Relaxed crystal structures

BaThO3 (I4/mmm), relaxed in r2SCAN:
{"group": "I4/mmm", "cell": {"a": 9.074, "c": 8.985}, "sites": [["Th", "8f", 0.25, 0.25, 0.25], ["Ba", "2a", 0, 0, 0], ["Ba", "2b", 0, 0, 0.5], ["Ba", "4c", 0, 0.5, 0], ["O", "8h", 0.2048, 0.2048, 0], ["O", "16n", 0, 0.2551, 0.3019]]}

Ba2AuTaO6 (I4/mmm), relaxed in r2SCAN:
{"group": "I4/mmm", "cell": {"a": 5.594, "c": 9.488}, "sites": [["Au", "2a", 0, 0, 0], ["Ta", "2b", 0, 0, 0.5], ["Ba", "4d", 0, 0.5, 0.25], ["O", "8h", 0.2496, 0.2496, 0], ["O", "4e", 0, 0, 0.2934]]}

Ba5Mg2Th2O11 (I4/mmm), relaxed in r2SCAN:
{"group": "I4/mmm", "cell": {"a": 3.957, "c": 43.019}, "sites": [["Ba", "2b", 0, 0, 0.5], ["Ba", "4e", 0, 0, 0.0639], ["Ba", "4e", 0, 0, 0.3715], ["Th", "4e", 0, 0, 0.2826], ["Mg", "4e", 0, 0, 0.1715], ["O", "2a", 0, 0, 0], ["O", "4e", 0, 0, 0.4352], ["O", "4e", 0, 0, 0.1254], ["O", "8g", 0, 0.5, 0.1844], ["O", "4d", 0, 0.5, 0.25]]}

Ba5Ca2Th2O11 (I4/mmm), relaxed in r2SCAN:
{"group": "I4/mmm", "cell": {"a": 4.042, "c": 44.598}, "sites": [["Ba", "2b", 0, 0, 0.5], ["Ba", "4e", 0, 0, 0.0609], ["Ba", "4e", 0, 0, 0.3775], ["Th", "4e", 0, 0, 0.2811], ["Ca", "4e", 0, 0, 0.17], ["O", "2a", 0, 0, 0], ["O", "4e", 0, 0, 0.4375], ["O", "4e", 0, 0, 0.1184], ["O", "8g", 0, 0.5, 0.1879], ["O", "4d", 0, 0.5, 0.25]]}

Ba5Zn2Th2O11 (I4/mmm), relaxed in r2SCAN:
{"group": "I4/mmm", "cell": {"a": 3.964, "c": 42.924}, "sites": [["Ba", "2b", 0, 0, 0.5], ["Ba", "4e", 0, 0, 0.0639], ["Ba", "4e", 0, 0, 0.3707], ["Th", "4e", 0, 0, 0.2826], ["Zn", "4e", 0, 0, 0.1705], ["O", "2a", 0, 0, 0], ["O", "4e", 0, 0, 0.4351], ["O", "4e", 0, 0, 0.1248], ["O", "8g", 0, 0.5, 0.1843], ["O", "4d", 0, 0.5, 0.25]]}

Ba7Hf2O11 (I4/mmm), relaxed in r2SCAN:
{"group": "I4/mmm", "cell": {"a": 4.117, "c": 43.328}, "sites": [["Ba", "2a", 0, 0, 0], ["Ba", "4e", 0, 0, 0.4372], ["Ba", "4e", 0, 0, 0.3437], ["Ba", "4e", 0, 0, 0.2193], ["Hf", "4e", 0, 0, 0.1096], ["O", "2b", 0, 0, 0.5], ["O", "4e", 0, 0, 0.0608], ["O", "8g", 0, 0.5, 0.1095], ["O", "4e", 0, 0, 0.1584], ["O", "4e", 0, 0, 0.2812]]}

Ba4Mg2Ta2O11 (I4/mmm), no spin, relaxed in r2SCAN:
{"group": "I4/mmm", "cell": {"a": 8.127, "c": 8.209}, "sites": [["Ba", "8h", 0.2598, 0.2598, 0], ["Ta", "4d", 0, 0.5, 0.25], ["Mg", "4e", 0, 0, 0.2672], ["O", "2b", 0, 0, 0.5], ["O", "4c", 0, 0.5, 0], ["O", "16n", 0, 0.2566, 0.2326]]}

Ba3MgTa2O9 (P-3m1), no spin, relaxed in r2SCAN:
{"group": "P-3m1", "cell": {"a": 5.781, "c": 7.102}, "sites": [["Ba", "1a", 0, 0, 0], ["Ba", "2d", "1/3", "2/3", 0.6637], ["Mg", "1b", 0, 0, 0.5], ["Ta", "2d", "1/3", "2/3", 0.177], ["O", "3e", 0.5, 0, 0], ["O", "6i", 0.1719, 0.8281, 0.3248]]}

Ba4Zn2Ta2O11 (I4/mmm), relaxed in r2SCAN:
{"group": "I4/mmm", "cell": {"a": 8.136, "c": 8.194}, "sites": [["Ba", "8h", 0.2588, 0.2588, 0], ["Ta", "4d", 0, 0.5, 0.25], ["Zn", "4e", 0, 0, 0.266], ["O", "2b", 0, 0, 0.5], ["O", "4c", 0, 0.5, 0], ["O", "16n", 0, 0.2575, 0.2333]]}
